Relaxed structures: P63/mmc Tm(10-10) on F-43m ZnS(110)

6 cells of Tm(10-10) on 6 of ZnS(110), with [1-210] along [001]; the film is strained by +3.7% and +0.9% in the plane and −1.7% along its normal. The learned potential PET-MAD placed the film on the substrate, for up to three pairs of terminations. DFT then relaxed up to 6 Å on each side of the interface, with the rest of the substrate held and the rest of the film rigid, and the same atoms of each slab alone.

The interface (S60Tm48Zn60), relaxed in r2SCAN+rVV10:
168
Lattice="0 10.7409 0 -11.3925 0 0 0 0 43.2" pbc="T T F"
S -7.597 4.121 6.842
S -3.799 4.121 6.842
S -0.002 4.121 6.842
S -7.597 9.491 6.842
S -3.799 9.491 6.842
S -0.002 9.491 6.842
Zn -9.497 3.067 7.407
Zn -5.699 3.067 7.407
Zn -1.902 3.067 7.407
Zn -9.497 8.438 7.407
Zn -5.699 8.438 7.407
Zn -1.902 8.438 7.407
Zn -11.391 5.366 8.782
Zn -7.593 5.366 8.782
Zn -3.796 5.366 8.782
Zn -11.391 10.737 8.782
Zn -7.593 10.737 8.782
Zn -3.796 10.737 8.782
S -9.493 1.343 8.884
S -5.695 1.343 8.884
S -1.898 1.343 8.884
S -9.493 6.714 8.884
S -5.695 6.714 8.884
S -1.898 6.714 8.884
S -11.391 4.047 10.741
S -7.594 4.047 10.741
S -3.796 4.047 10.741
S -11.391 9.418 10.741
S -7.594 9.418 10.741
S -3.796 9.418 10.741
Zn -9.493 2.696 10.79
Zn -5.695 2.696 10.79
Zn -1.898 2.696 10.79
Zn -9.493 8.066 10.79
Zn -5.695 8.066 10.79
Zn -1.898 8.066 10.79
Zn -7.595 0 12.661
Zn -3.797 0 12.661
Zn 0 0 12.661
S -9.494 1.343 12.661
S -5.696 1.343 12.661
S -1.899 1.343 12.661
Zn -7.595 5.37 12.661
Zn -3.797 5.37 12.661
Zn 0 5.37 12.661
S -9.494 6.713 12.661
S -5.696 6.713 12.661
S -1.899 6.713 12.661
Zn -9.494 2.685 14.559
Zn -5.696 2.685 14.559
Zn -1.899 2.685 14.559
S -7.595 4.028 14.559
S -3.797 4.028 14.559
S 0 4.028 14.559
Zn -9.494 8.056 14.559
Zn -5.696 8.056 14.559
Zn -1.899 8.056 14.559
S -7.595 9.398 14.559
S -3.797 9.398 14.559
S 0 9.398 14.559
Zn -7.595 0 16.458
Zn -3.797 0 16.458
Zn 0 0 16.458
S -9.494 1.343 16.458
S -5.696 1.343 16.458
S -1.899 1.343 16.458
Zn -7.595 5.37 16.458
Zn -3.797 5.37 16.458
Zn 0 5.37 16.458
S -9.494 6.713 16.458
S -5.696 6.713 16.458
S -1.899 6.713 16.458
Zn -9.494 2.685 18.357
Zn -5.696 2.685 18.357
Zn -1.899 2.685 18.357
S -7.595 4.028 18.357
S -3.797 4.028 18.357
S 0 4.028 18.357
Zn -9.494 8.056 18.357
Zn -5.696 8.056 18.357
Zn -1.899 8.056 18.357
S -7.595 9.398 18.357
S -3.797 9.398 18.357
S 0 9.398 18.357
S -1.947 6.638 20.145
Zn -0.05 0.026 20.236
Zn -0.044 5.36 20.215
Zn -7.555 5.481 20.162
S -9.512 6.691 20.206
Zn -7.599 0.002 20.277
S -9.504 1.336 20.279
S -5.663 1.308 20.301
S -1.936 1.374 20.343
Zn -3.825 5.314 20.338
S -5.67 6.786 20.318
Zn -3.764 10.661 20.323
S -0.143 9.228 21.949
S -7.49 4.128 21.997
Zn -9.494 8.101 22.018
Zn -5.648 2.72 22.128
Zn -9.365 2.8 22.054
S -11.358 3.991 22.091
S -3.725 9.238 22.218
Zn -1.899 2.703 22.297
Zn -1.924 7.586 22.302
Zn -5.801 8.127 22.253
S -7.681 9.521 22.264
S -3.77 4.101 22.375
Zn -0.321 5.93 23.347
Zn -11.376 10.345 23.922
S -9.513 6.668 23.965
Zn -7.696 4.882 24.171
Zn -3.362 10.464 24.193
S -9.222 2.356 24.347
Zn -2.426 5.919 24.334
S -6.037 6.861 24.264
Zn -8.754 10.234 24.322
S -1.615 1.435 24.405
S -5.796 2.116 24.396
Tm -4.792 4.538 25.111
S -1.623 8.356 25.16
Tm -10.32 4.566 25.628
Tm -4.301 8.195 25.654
Tm -10.463 8.314 25.906
Tm -10.423 1.01 26.169
Tm -4.666 1.001 26.385
Tm -7.543 2.889 26.503
Tm -7.515 6.457 26.606
Tm -1.85 3.021 26.683
Tm -1.751 6.376 27.012
Tm -7.491 9.946 27.049
Tm -1.819 10.178 26.976
Tm -10.462 2.954 28.786
Tm -4.599 3.07 28.764
Tm -10.247 6.416 28.796
Tm -4.724 6.422 28.772
Tm -4.616 9.823 28.926
Tm -10.396 9.975 28.962
Tm -7.455 1.127 29.715
Tm -1.887 1.145 29.802
Tm -7.511 4.636 29.791
Tm -1.824 4.694 29.925
Tm -7.513 8.209 29.852
Tm -1.812 8.232 29.866
Tm -10.37 1.076 31.848
Tm -4.673 1.076 31.848
Tm -10.37 4.656 31.848
Tm -4.673 4.656 31.848
Tm -10.37 8.236 31.848
Tm -4.673 8.236 31.848
Tm -7.521 2.869 32.911
Tm -1.825 2.869 32.911
Tm -7.521 6.45 32.911
Tm -1.825 6.45 32.911
Tm -7.521 10.03 32.911
Tm -1.825 10.03 32.911
Tm -10.372 2.862 34.897
Tm -4.676 2.862 34.897
Tm -10.372 6.442 34.897
Tm -4.676 6.442 34.897
Tm -10.372 10.022 34.897
Tm -4.676 10.022 34.897
Tm -7.527 1.074 35.98
Tm -1.83 1.074 35.98
Tm -7.527 4.654 35.98
Tm -1.83 4.654 35.98
Tm -7.527 8.235 35.98
Tm -1.83 8.235 35.98

The strained slab of P63/mmc Tm(10-10) alone (Tm48), relaxed in r2SCAN+rVV10:
48
Lattice="0 10.7409 0 -11.3925 0 0 0 0 24" pbc="T T F"
Tm -10.411 1.033 7.117
Tm -4.714 1.033 7.117
Tm -10.411 4.613 7.117
Tm -4.714 4.613 7.117
Tm -10.411 8.193 7.117
Tm -4.714 8.193 7.117
Tm -7.562 2.822 8.141
Tm -1.866 2.822 8.141
Tm -7.562 6.403 8.141
Tm -1.866 6.403 8.141
Tm -7.562 9.983 8.141
Tm -1.866 9.983 8.141
Tm -10.411 2.823 9.989
Tm -4.714 2.823 9.989
Tm -10.411 6.403 9.989
Tm -4.714 6.403 9.989
Tm -10.411 9.984 9.989
Tm -4.714 9.984 9.989
Tm -7.562 1.033 11.056
Tm -1.866 1.033 11.056
Tm -7.562 4.613 11.056
Tm -1.866 4.613 11.056
Tm -7.562 8.194 11.056
Tm -1.866 8.194 11.056
Tm -10.409 1.032 13.088
Tm -4.713 1.032 13.088
Tm -10.409 4.612 13.088
Tm -4.713 4.612 13.088
Tm -10.409 8.193 13.088
Tm -4.713 8.193 13.088
Tm -7.56 2.826 14.152
Tm -1.864 2.826 14.152
Tm -7.56 6.406 14.152
Tm -1.864 6.406 14.152
Tm -7.56 9.986 14.152
Tm -1.864 9.986 14.152
Tm -10.411 2.818 16.138
Tm -4.715 2.818 16.138
Tm -10.411 6.398 16.138
Tm -4.715 6.398 16.138
Tm -10.411 9.978 16.138
Tm -4.715 9.978 16.138
Tm -7.566 1.03 17.22
Tm -1.869 1.03 17.22
Tm -7.566 4.611 17.22
Tm -1.869 4.611 17.22
Tm -7.566 8.191 17.22
Tm -1.869 8.191 17.22
